Relaxed structures: P213 RhSi(111) on I4/mmm Bi2O2Se(112)

2 cells of RhSi(111) on 2 of Bi2O2Se(112), with [10-1] along [11-1]; the film is strained by +1.3% and −4.1% in the plane and +1.5% along its normal. The learned potential PET-MAD placed the film on the substrate, for up to three pairs of terminations. DFT then relaxed up to 6 Å on each side of the interface, with the rest of the substrate held and the rest of the film rigid, and the same atoms of each slab alone.

The interface (36 Bi, 36 O, 40 Rh, 18 Se and 40 Si atoms), relaxed in r2SCAN+rVV10:
170
Lattice="0 6.7008 0 -10.987 0 0 0 0 50.4" pbc="T T F"
Bi -8.242 0.804 7.457
Bi -2.749 0.804 7.457
Se -5.501 2.231 7.817
Se -0.007 2.231 7.817
O -9.552 5.794 7.795
O -6.933 5.794 7.794
O -4.059 5.794 7.795
O -1.439 5.794 7.794
Bi -8.243 4.15 8.429
Bi -2.75 4.15 8.429
Bi -5.495 6.309 9.38
Bi -0.002 6.309 9.38
Se -8.241 1.183 10.182
Se -2.748 1.183 10.182
O -9.591 4.517 10.2
O -6.894 4.517 10.197
O -4.098 4.517 10.2
O -1.4 4.517 10.197
Bi -5.492 2.854 10.883
Bi 0.001 2.854 10.883
Bi -8.24 5.119 11.979
Bi -2.747 5.119 11.979
Se -5.494 0.055 12.714
Se 0 0.055 12.714
O -9.614 3.405 12.714
O -6.867 3.405 12.714
O -4.12 3.405 12.714
O -1.373 3.405 12.714
Bi -8.24 1.692 13.45
Bi -2.747 1.692 13.45
Bi -5.494 3.993 14.484
Bi 0 3.993 14.484
O -9.614 2.279 15.22
O -6.867 2.279 15.22
O -4.12 2.279 15.22
O -1.373 2.279 15.22
Se -8.24 5.63 15.22
Se -2.747 5.63 15.22
Bi -5.494 0.566 15.955
Bi 0 0.566 15.955
Bi -8.24 2.867 16.989
Bi -2.747 2.867 16.989
O -9.614 1.153 17.725
O -6.867 1.153 17.725
O -4.12 1.153 17.725
O -1.373 1.153 17.725
Se -5.494 4.504 17.725
Se 0 4.504 17.725
Bi -8.24 6.141 18.461
Bi -2.747 6.141 18.461
Bi -5.494 1.741 19.495
Bi 0 1.741 19.495
O -9.614 0.027 20.23
O -6.867 0.027 20.23
O -4.12 0.027 20.23
O -1.373 0.027 20.23
Se -8.24 3.378 20.23
Se -2.747 3.378 20.23
Bi -5.494 5.015 20.966
Bi 0 5.015 20.966
Bi -8.24 0.615 22
Bi -2.747 0.615 22
Se -5.494 2.252 22.736
Se 0 2.252 22.736
O -9.614 5.602 22.736
O -6.867 5.602 22.736
O -4.12 5.602 22.736
O -1.373 5.602 22.736
Bi -8.147 3.901 23.544
Bi -2.833 3.878 23.467
Bi -0.011 6.125 24.442
Bi -5.499 6.264 24.46
Se -2.642 1.045 25.027
Se -8.273 1.043 25.137
O -1.365 4.354 25.229
O -4.117 4.54 25.238
O -6.826 4.589 25.235
O -9.6 4.39 25.419
Bi -0.01 2.678 25.678
Bi -5.554 2.86 26.086
Bi -2.787 4.949 27.044
Bi -8.225 5.141 27.166
O -7.126 3.343 27.506
O -3.963 3.264 27.602
O -1.076 3.359 27.846
Se -5.375 6.505 27.772
Bi -2.61 1.531 28.199
Se -0.107 6.681 28.495
Bi -8.31 1.822 28.668
O -9.572 3.861 28.657
Si -0.153 3.633 29.243
Si -5.141 0.668 29.95
Rh -0.034 1.543 30.518
Rh -1.179 5.49 30.48
Rh -5.544 4.971 30.617
Rh -8.357 4.715 30.737
Rh -2.935 1.339 30.766
Rh -6.785 2.214 30.769
Si -1.709 3.3 31.349
Si -3.454 5.659 31.352
Si -7.219 6.638 31.408
Si -9.024 2.342 31.54
Si -4.545 2.914 31.456
Si -10.026 6.144 31.523
Rh -10.596 3.884 32.348
Rh -5.086 0.565 32.414
Si -1.439 0.539 32.47
Si -6.907 3.95 32.464
Rh -1.991 4.962 33.236
Rh -10.261 1.188 33.33
Rh -7.498 1.569 33.402
Rh -3.054 2.267 33.404
Rh -4.717 4.578 33.358
Rh -8.561 5.58 33.416
Si -5.338 2.26 34.217
Si -0.866 2.872 34.224
Si -9.103 3.281 34.218
Si -10.844 5.573 34.21
Si -6.357 6.21 34.241
Si -3.595 6.651 34.21
Rh -1.424 0.544 35.034
Rh -6.91 3.906 35.027
Si -8.78 0.547 35.223
Si -3.265 3.911 35.205
Rh -6.584 1.217 36.108
Rh -3.822 1.586 36.089
Rh -10.391 2.252 36.093
Rh -1.09 4.568 36.108
Rh -9.315 4.936 36.089
Rh -4.898 5.603 36.093
Si -5.459 3.308 36.941
Si -10.952 6.658 36.941
Si -1.675 2.238 36.965
Si -8.187 2.873 36.959
Si -7.169 5.589 36.965
Si -2.694 6.223 36.959
Rh -8.763 0.556 37.769
Rh -3.27 3.907 37.769
Si -5.119 0.541 37.937
Si -10.613 3.891 37.937
Rh -2.91 1.248 38.834
Rh -0.174 1.544 38.8
Rh -6.785 2.275 38.829
Rh -8.403 4.598 38.834
Rh -5.667 4.894 38.8
Rh -1.292 5.625 38.829
Si -9.023 2.228 39.715
Si -4.561 2.868 39.686
Si -1.85 3.311 39.713
Si -3.53 5.579 39.715
Si -10.054 6.218 39.686
Si -7.344 6.661 39.713
Rh -5.139 0.547 40.344
Rh -10.632 3.898 40.344
Si -1.476 0.565 40.67
Si -6.97 3.915 40.67
Rh -3.261 2.239 41.548
Rh -8.754 5.59 41.548
Rh -10.257 1.334 41.553
Rh -7.446 1.488 41.575
Rh -4.763 4.684 41.553
Rh -1.953 4.839 41.575
Si -9.134 3.258 42.345
Si -3.64 6.608 42.345
Si -5.403 2.383 42.434
Si -1.016 2.808 42.383
Si -10.896 5.733 42.434
Si -6.509 6.158 42.383
Rh -1.54 0.579 42.991
Rh -7.033 3.929 42.991

The strained slab of P213 RhSi(111) alone (40 Rh and 40 Si atoms), relaxed in r2SCAN+rVV10:
80
Lattice="0 6.7008 0 -10.987 0 0 0 0 26.88" pbc="T T F"
Si -5.099 0.49 6.891
Si -10.593 3.841 6.891
Rh -2.893 1.285 7.709
Rh -0.096 1.54 7.679
Rh -6.74 2.198 7.666
Rh -8.387 4.636 7.709
Rh -5.589 4.89 7.679
Rh -1.247 5.549 7.666
Si -1.732 3.308 8.327
Si -7.226 6.659 8.327
Si -8.993 2.301 8.375
Si -4.514 2.85 8.388
Si -3.499 5.652 8.375
Si -10.007 6.201 8.388
Rh -5.087 0.576 9.361
Rh -10.58 3.927 9.361
Si -1.436 0.532 9.457
Si -6.93 3.882 9.457
Rh -10.232 1.212 10.349
Rh -7.489 1.593 10.332
Rh -4.739 4.562 10.349
Rh -1.995 4.944 10.332
Rh -3.055 2.258 10.35
Rh -8.549 5.609 10.35
Si -5.334 2.263 11.202
Si -0.866 2.871 11.2
Si -9.101 3.295 11.192
Si -10.828 5.613 11.202
Si -6.36 6.222 11.2
Si -3.608 6.645 11.192
Rh -1.431 0.565 12.004
Rh -6.924 3.916 12.004
Si -8.77 0.552 12.192
Si -3.277 3.902 12.192
Rh -6.587 1.225 13.084
Rh -3.825 1.594 13.064
Rh -10.395 2.261 13.068
Rh -1.094 4.576 13.084
Rh -9.319 4.945 13.064
Rh -4.901 5.611 13.068
Si -1.679 2.247 13.94
Si -8.191 2.881 13.935
Si -5.462 3.316 13.916
Si -7.172 5.597 13.94
Si -2.697 6.231 13.935
Si -10.955 6.667 13.916
Rh -8.767 0.565 14.744
Rh -3.273 3.915 14.744
Si -5.123 0.549 14.913
Si -10.616 3.899 14.913
Rh -2.913 1.256 15.809
Rh -0.177 1.552 15.775
Rh -6.788 2.283 15.805
Rh -8.407 4.607 15.809
Rh -5.671 4.902 15.775
Rh -1.295 5.633 15.805
Si -9.027 2.236 16.69
Si -4.564 2.876 16.661
Si -1.854 3.319 16.689
Si -3.533 5.587 16.69
Si -10.058 6.227 16.661
Si -7.347 6.669 16.689
Rh -5.142 0.556 17.319
Rh -10.636 3.906 17.319
Si -1.48 0.573 17.646
Si -6.973 3.923 17.646
Rh -10.26 1.342 18.529
Rh -3.264 2.248 18.524
Rh -4.767 4.692 18.529
Rh -8.758 5.598 18.524
Rh -7.45 1.497 18.55
Rh -1.956 4.847 18.55
Si -9.137 3.266 19.321
Si -3.644 6.616 19.321
Si -5.406 2.391 19.409
Si -1.019 2.816 19.358
Si -10.899 5.742 19.409
Si -6.512 6.167 19.358
Rh -1.543 0.587 19.966
Rh -7.037 3.937 19.966

The interface (36 Bi, 36 O, 40 Rh, 18 Se and 40 Si atoms), relaxed in r2SCAN+rVV10:
170
Lattice="0 6.7008 0 -10.987 0 0 0 0 48" pbc="T T F"
Bi -8.242 0.804 6.539
Bi -2.749 0.804 6.539
Se -5.501 2.231 6.9
Se -0.007 2.231 6.9
O -9.552 5.794 6.877
O -6.933 5.794 6.876
O -4.059 5.794 6.877
O -1.439 5.794 6.876
Bi -8.243 4.15 7.511
Bi -2.75 4.15 7.511
Bi -5.495 6.309 8.463
Bi -0.002 6.309 8.463
Se -8.241 1.183 9.264
Se -2.748 1.183 9.264
O -9.591 4.517 9.282
O -6.894 4.517 9.28
O -4.098 4.517 9.282
O -1.4 4.517 9.28
Bi -5.492 2.854 9.966
Bi 0.001 2.854 9.966
Bi -8.24 5.119 11.061
Bi -2.747 5.119 11.061
Se -5.494 0.055 11.797
Se 0 0.055 11.797
O -9.614 3.405 11.797
O -6.867 3.405 11.797
O -4.12 3.405 11.797
O -1.373 3.405 11.797
Bi -8.24 1.692 12.532
Bi -2.747 1.692 12.532
Bi -5.494 3.993 13.566
Bi 0 3.993 13.566
O -9.614 2.279 14.302
O -6.867 2.279 14.302
O -4.12 2.279 14.302
O -1.373 2.279 14.302
Se -8.24 5.63 14.302
Se -2.747 5.63 14.302
Bi -5.494 0.566 15.038
Bi 0 0.566 15.038
Bi -8.24 2.867 16.072
Bi -2.747 2.867 16.072
O -9.614 1.153 16.808
O -6.867 1.153 16.808
O -4.12 1.153 16.808
O -1.373 1.153 16.808
Se -5.494 4.504 16.808
Se 0 4.504 16.808
Bi -8.24 6.141 17.543
Bi -2.747 6.141 17.543
Bi -5.494 1.741 18.577
Bi 0 1.741 18.577
O -9.614 0.027 19.313
O -6.867 0.027 19.313
O -4.12 0.027 19.313
O -1.373 0.027 19.313
Se -8.24 3.378 19.313
Se -2.747 3.378 19.313
Bi -5.494 5.015 20.048
Bi 0 5.015 20.048
Bi -8.24 0.615 21.082
Bi -2.747 0.615 21.082
Se -5.494 2.252 21.818
Se 0 2.252 21.818
O -9.614 5.602 21.818
O -6.867 5.602 21.818
O -4.12 5.602 21.818
O -1.373 5.602 21.818
Bi -2.74 3.84 22.616
Bi -8.2 3.908 22.565
Bi -5.413 6.24 23.514
Bi -0.005 6.217 23.53
Se -2.795 1.019 24.186
O -9.607 4.527 24.242
Se -8.318 1.161 24.272
O -6.878 4.509 24.336
O -1.39 4.376 24.405
O -4.16 4.472 24.375
Bi -10.727 2.8 25.033
Bi -5.562 2.853 25.205
Bi -2.687 4.861 26.134
Bi -8.146 5.131 26.156
O -9.526 3.559 26.645
O -3.962 3.15 26.821
Se -0.19 6.606 26.756
O -6.77 3.545 26.855
Se -5.242 6.521 27.248
O -1.245 3.35 27.253
Bi -2.707 1.323 27.395
Bi -8.371 1.986 27.707
Rh -4.728 3.481 28.927
Si -0.921 3.512 28.873
Rh -10.173 0.072 28.951
Si -6.573 0.08 29.164
Rh -1.592 5.633 29.754
Rh -9.894 2.767 29.93
Rh -8.099 5.114 29.927
Rh -4.296 6.28 29.874
Rh -2.529 1.872 29.982
Rh -7.068 2.345 30.041
Si -3.234 4.105 30.606
Si -10.404 5.081 30.647
Si -8.709 0.662 30.74
Si -0.414 1.054 30.698
Si -4.873 1.817 30.664
Si -5.887 4.489 30.675
Rh -1.021 3.498 31.603
Rh -6.471 0.07 31.651
Si -2.828 0.112 31.708
Si -8.363 3.469 31.752
Rh -10 1.753 32.628
Rh -3.398 2.448 32.6
Rh -4.449 5.093 32.581
Rh -8.883 5.784 32.637
Rh -0.636 6.139 32.583
Rh -6.133 2.785 32.661
Si -5.009 0.701 33.47
Si -7.757 1.147 33.478
Si -1.269 1.769 33.461
Si -10.514 4.058 33.461
Si -2.256 4.499 33.465
Si -6.732 5.091 33.482
Rh -2.83 0.093 34.275
Rh -8.335 3.435 34.304
Si -10.181 0.112 34.475
Si -4.688 3.462 34.475
Rh -10.726 2.416 35.346
Rh -5.233 5.767 35.346
Rh -6.308 1.75 35.35
Rh -2.501 2.785 35.365
Rh -0.815 5.1 35.35
Rh -7.995 6.135 35.365
Si -1.376 0.694 36.198
Si -4.104 1.13 36.217
Si -8.58 1.764 36.222
Si -6.869 4.045 36.198
Si -9.598 4.48 36.217
Si -3.086 5.114 36.222
Rh -10.181 0.096 37
Rh -4.688 3.446 37
Si -6.529 0.108 37.185
Si -1.036 3.458 37.185
Rh -2.704 1.731 38.083
Rh -7.074 2.45 38.073
Rh -9.82 2.749 38.099
Rh -8.198 5.081 38.083
Rh -1.581 5.801 38.073
Rh -4.326 6.099 38.099
Si -8.749 0.684 38.932
Si -0.472 1.131 38.931
Si -4.946 1.755 38.934
Si -3.255 4.035 38.932
Si -5.965 4.481 38.931
Si -10.44 5.105 38.934
Rh -6.557 0.087 39.617
Rh -1.063 3.438 39.617
Si -2.893 0.089 40.028
Si -8.386 3.439 40.028
Rh -10.055 1.847 40.813
Rh -3.367 2.377 40.822
Rh -6.244 2.711 40.825
Rh -4.561 5.198 40.813
Rh -8.861 5.728 40.822
Rh -0.751 6.062 40.825
Si -4.956 0.746 41.49
Si -7.908 1.181 41.467
Si -1.313 1.549 41.533
Si -10.449 4.097 41.49
Si -2.415 4.532 41.467
Si -6.806 4.899 41.533

The strained slab of P213 RhSi(111) alone (40 Rh and 40 Si atoms), relaxed in r2SCAN+rVV10:
80
Lattice="0 6.7008 0 -10.987 0 0 0 0 25.6" pbc="T T F"
Rh -10.177 0.072 6.539
Rh -4.684 3.422 6.539
Si -6.536 0.097 6.653
Si -1.043 3.448 6.653
Rh -2.553 1.745 7.426
Rh -7.112 2.289 7.407
Rh -9.867 2.806 7.442
Rh -8.046 5.096 7.426
Rh -1.618 5.639 7.407
Rh -4.374 6.156 7.442
Si -4.902 1.71 8.147
Si -10.395 5.061 8.147
Si -8.691 0.667 8.188
Si -0.433 1.081 8.2
Si -3.198 4.018 8.188
Si -5.926 4.431 8.2
Rh -6.512 0.058 9.149
Rh -1.019 3.408 9.149
Si -2.862 0.085 9.223
Si -8.356 3.435 9.223
Rh -9.983 1.703 10.108
Rh -3.423 2.385 10.102
Rh -6.159 2.756 10.096
Rh -4.489 5.054 10.108
Rh -8.916 5.735 10.102
Rh -0.665 6.106 10.096
Si -5.036 0.675 10.978
Si -7.778 1.096 10.986
Si -1.27 1.714 10.984
Si -10.529 4.025 10.978
Si -2.284 4.446 10.985
Si -6.763 5.064 10.984
Rh -2.853 0.048 11.772
Rh -8.347 3.399 11.772
Si -10.201 0.069 11.972
Si -4.708 3.419 11.972
Rh -6.329 1.707 12.848
Rh -10.747 2.373 12.844
Rh -0.835 5.057 12.848
Rh -5.253 5.724 12.844
Rh -2.522 2.742 12.863
Rh -8.015 6.093 12.863
Si -1.396 0.651 13.695
Si -4.125 1.087 13.714
Si -8.6 1.721 13.719
Si -6.89 4.002 13.695
Si -9.618 4.437 13.714
Si -3.107 5.071 13.719
Rh -10.202 0.053 14.497
Rh -4.708 3.403 14.497
Si -6.55 0.065 14.682
Si -1.056 3.415 14.682
Rh -2.725 1.688 15.58
Rh -7.095 2.408 15.57
Rh -9.84 2.706 15.596
Rh -8.219 5.039 15.58
Rh -1.601 5.758 15.57
Rh -4.347 6.056 15.596
Si -8.769 0.641 16.429
Si -0.492 1.088 16.428
Si -4.967 1.712 16.431
Si -3.276 3.992 16.429
Si -5.986 4.438 16.428
Si -10.46 5.062 16.431
Rh -6.577 0.044 17.115
Rh -1.084 3.395 17.115
Si -2.913 0.046 17.526
Si -8.407 3.397 17.526
Rh -10.075 1.805 18.311
Rh -3.388 2.335 18.319
Rh -6.265 2.669 18.323
Rh -4.582 5.155 18.311
Rh -8.881 5.685 18.319
Rh -0.771 6.019 18.323
Si -4.976 0.704 18.987
Si -7.929 1.138 18.964
Si -1.333 1.506 19.03
Si -10.47 4.054 18.987
Si -2.436 4.489 18.964
Si -6.827 4.857 19.03

The interface (36 Bi, 36 O, 40 Rh, 18 Se and 40 Si atoms), relaxed in r2SCAN+rVV10:
170
Lattice="0 6.7008 0 -10.987 0 0 0 0 50.4" pbc="T T F"
Bi -8.242 0.804 7.559
Bi -2.749 0.804 7.559
Se -5.501 2.231 7.919
Se -0.007 2.231 7.919
O -9.552 5.794 7.896
O -6.933 5.794 7.896
O -4.059 5.794 7.896
O -1.439 5.794 7.896
Bi -8.243 4.15 8.531
Bi -2.75 4.15 8.531
Bi -5.495 6.309 9.482
Bi -0.002 6.309 9.482
Se -8.241 1.183 10.283
Se -2.748 1.183 10.283
O -9.591 4.517 10.301
O -6.894 4.517 10.299
O -4.098 4.517 10.301
O -1.4 4.517 10.299
Bi -5.492 2.854 10.985
Bi 0.001 2.854 10.985
Bi -8.24 5.119 12.08
Bi -2.747 5.119 12.08
Se -5.494 0.055 12.816
Se 0 0.055 12.816
O -9.614 3.405 12.816
O -6.867 3.405 12.816
O -4.12 3.405 12.816
O -1.373 3.405 12.816
Bi -8.24 1.692 13.552
Bi -2.747 1.692 13.552
Bi -5.494 3.993 14.586
Bi 0 3.993 14.586
O -9.614 2.279 15.321
O -6.867 2.279 15.321
O -4.12 2.279 15.321
O -1.373 2.279 15.321
Se -8.24 5.63 15.321
Se -2.747 5.63 15.321
Bi -5.494 0.566 16.057
Bi 0 0.566 16.057
Bi -8.24 2.867 17.091
Bi -2.747 2.867 17.091
O -9.614 1.153 17.827
O -6.867 1.153 17.827
O -4.12 1.153 17.827
O -1.373 1.153 17.827
Se -5.494 4.504 17.827
Se 0 4.504 17.827
Bi -8.24 6.141 18.562
Bi -2.747 6.141 18.562
Bi -5.494 1.741 19.596
Bi 0 1.741 19.596
O -9.614 0.027 20.332
O -6.867 0.027 20.332
O -4.12 0.027 20.332
O -1.373 0.027 20.332
Se -8.24 3.378 20.332
Se -2.747 3.378 20.332
Bi -5.494 5.015 21.068
Bi 0 5.015 21.068
Bi -8.24 0.615 22.102
Bi -2.747 0.615 22.102
Se -5.494 2.252 22.838
Se 0 2.252 22.838
O -9.614 5.602 22.838
O -6.867 5.602 22.838
O -4.12 5.602 22.838
O -1.373 5.602 22.838
Bi -8.246 3.891 23.593
Bi -2.737 3.893 23.599
Bi -5.497 6.2 24.534
Bi -0.004 6.26 24.578
Se -2.735 1.094 25.224
Se -8.243 1.103 25.257
O -6.857 4.499 25.343
O -9.582 4.505 25.374
O -4.126 4.494 25.37
O -1.405 4.514 25.382
Bi -5.496 2.755 26.153
Bi 0.001 2.919 26.167
Bi -8.175 4.966 27.135
Bi -2.826 4.957 27.153
O -6.927 3.243 27.737
Se -10.953 0.033 27.751
O -4.075 3.227 27.797
O -9.624 3.456 27.861
O -1.367 3.475 27.887
Se -5.496 0.089 28.007
Bi -2.604 1.566 28.21
Bi -8.366 1.59 28.25
Rh -4.106 0.103 30.147
Rh -1.408 3.428 30.103
Rh -9.568 3.475 30.085
Rh -6.832 0.135 30.174
Rh -5.402 2.678 30.159
Rh -10.925 6.065 30.164
Si -0.214 1.594 30.847
Si -5.758 4.893 30.88
Si -8.611 5.476 30.875
Si -2.084 5.94 30.897
Si -3.165 2.133 31.025
Si -7.565 2.672 30.96
Rh -9.085 1.013 31.74
Rh -3.624 4.384 31.748
Si -10.982 4.377 31.89
Si -5.496 1.048 31.953
Rh -0.52 0.043 32.823
Rh -3.297 0.363 32.816
Rh -1.62 2.725 32.801
Rh -6.021 3.363 32.833
Rh -8.793 3.709 32.801
Rh -7.12 6.04 32.825
Si -10.385 2.079 33.65
Si -2.146 4.998 33.65
Si -7.665 1.623 33.65
Si -3.885 2.691 33.685
Si -4.902 5.429 33.662
Si -9.388 6.034 33.654
Rh -5.47 1.031 34.495
Rh -10.96 4.382 34.484
Si -1.821 1.048 34.663
Si -7.324 4.387 34.666
Rh -7.863 0.001 35.53
Rh -10.625 0.37 35.549
Rh -8.939 2.685 35.534
Rh -2.37 3.351 35.53
Rh -5.132 3.72 35.549
Rh -3.446 6.035 35.534
Si -4.006 1.629 36.382
Si -6.735 2.065 36.4
Si -0.223 2.699 36.406
Si -9.5 4.98 36.382
Si -1.241 5.415 36.4
Si -5.717 6.049 36.406
Rh -1.818 1.03 37.21
Rh -7.311 4.381 37.21
Si -9.149 1.047 37.4
Si -3.656 4.397 37.4
Rh -4.203 0.043 38.251
Rh -6.951 0.33 38.284
Rh -5.342 2.667 38.285
Rh -9.697 3.393 38.251
Rh -1.458 3.68 38.284
Rh -10.836 6.018 38.285
Si -0.385 1.632 39.134
Si -3.105 2.075 39.117
Si -5.878 4.982 39.134
Si -8.599 5.425 39.117
Si -7.567 2.697 39.155
Si -2.074 6.048 39.155
Rh -9.18 1.028 39.811
Rh -3.687 4.379 39.811
Si -5.498 1.019 40.082
Si -0.005 4.369 40.082
Rh -3.25 0.24 41.047
Rh -1.819 2.651 41.046
Rh -8.743 3.591 41.047
Rh -7.313 6.002 41.046
Rh -0.529 0.179 41.088
Rh -6.022 3.529 41.088
Si -7.779 1.562 41.921
Si -10.413 2.123 41.936
Si -2.286 4.912 41.921
Si -4.919 5.474 41.936
Si -3.982 2.733 41.975
Si -9.476 6.083 41.975
Rh -5.558 1.038 42.341
Rh -0.065 4.388 42.341
Si -1.916 1.045 42.9
Si -7.409 4.395 42.9

The strained slab of P213 RhSi(111) alone (40 Rh and 40 Si atoms), relaxed in r2SCAN+rVV10:
80
Lattice="0 6.7008 0 -10.987 0 0 0 0 25.92" pbc="T T F"
Rh -4.125 0.161 6.62
Rh -6.836 0.254 6.628
Rh -5.371 2.662 6.609
Rh -9.618 3.511 6.62
Rh -1.342 3.605 6.628
Rh -10.865 6.013 6.609
Si -0.244 1.6 7.13
Si -5.738 4.951 7.13
Si -3.05 2.137 7.204
Si -7.58 2.652 7.226
Si -8.543 5.488 7.204
Si -2.086 6.002 7.226
Rh -9.122 1.038 8.096
Rh -3.628 4.388 8.096
Si -5.466 1.047 8.349
Si -10.959 4.397 8.349
Rh -0.519 0.068 9.213
Rh -1.677 2.679 9.227
Rh -6.012 3.418 9.213
Rh -7.17 6.03 9.227
Rh -3.261 0.315 9.259
Rh -8.754 3.665 9.259
Si -7.659 1.618 10.024
Si -10.405 2.083 10.037
Si -3.908 2.684 10.049
Si -2.166 4.968 10.024
Si -4.911 5.433 10.037
Si -9.401 6.035 10.049
Rh -5.484 1.026 10.871
Rh -10.977 4.376 10.871
Si -1.829 1.042 11.06
Si -7.322 4.393 11.06
Rh -10.639 0.363 11.948
Rh -8.953 2.678 11.933
Rh -2.383 3.344 11.929
Rh -5.145 3.713 11.948
Rh -3.459 6.028 11.933
Rh -7.877 6.695 11.929
Si -4.02 1.622 12.781
Si -6.748 2.058 12.799
Si -0.237 2.692 12.804
Si -9.514 4.973 12.781
Si -1.255 5.408 12.799
Si -5.73 6.042 12.804
Rh -1.831 1.023 13.609
Rh -7.325 4.374 13.609
Si -9.163 1.04 13.799
Si -3.669 4.39 13.799
Rh -4.217 0.036 14.65
Rh -9.71 3.386 14.65
Rh -6.965 0.323 14.683
Rh -5.356 2.66 14.684
Rh -1.471 3.673 14.683
Rh -10.849 6.011 14.684
Si -0.398 1.625 15.533
Si -3.119 2.068 15.516
Si -5.892 4.975 15.533
Si -8.612 5.418 15.516
Si -7.581 2.69 15.554
Si -2.087 6.041 15.554
Rh -9.194 1.021 16.21
Rh -3.7 4.372 16.21
Si -5.512 1.012 16.481
Si -0.018 4.362 16.481
Rh -3.263 0.233 17.446
Rh -1.833 2.644 17.445
Rh -8.757 3.584 17.446
Rh -7.326 5.995 17.445
Rh -0.542 0.172 17.487
Rh -6.036 3.522 17.487
Si -7.793 1.555 18.32
Si -10.426 2.116 18.335
Si -2.299 4.905 18.32
Si -4.933 5.467 18.335
Si -3.995 2.726 18.374
Si -9.489 6.076 18.374
Rh -5.572 1.031 18.74
Rh -0.078 4.381 18.74
Si -1.929 1.038 19.299
Si -7.423 4.388 19.299
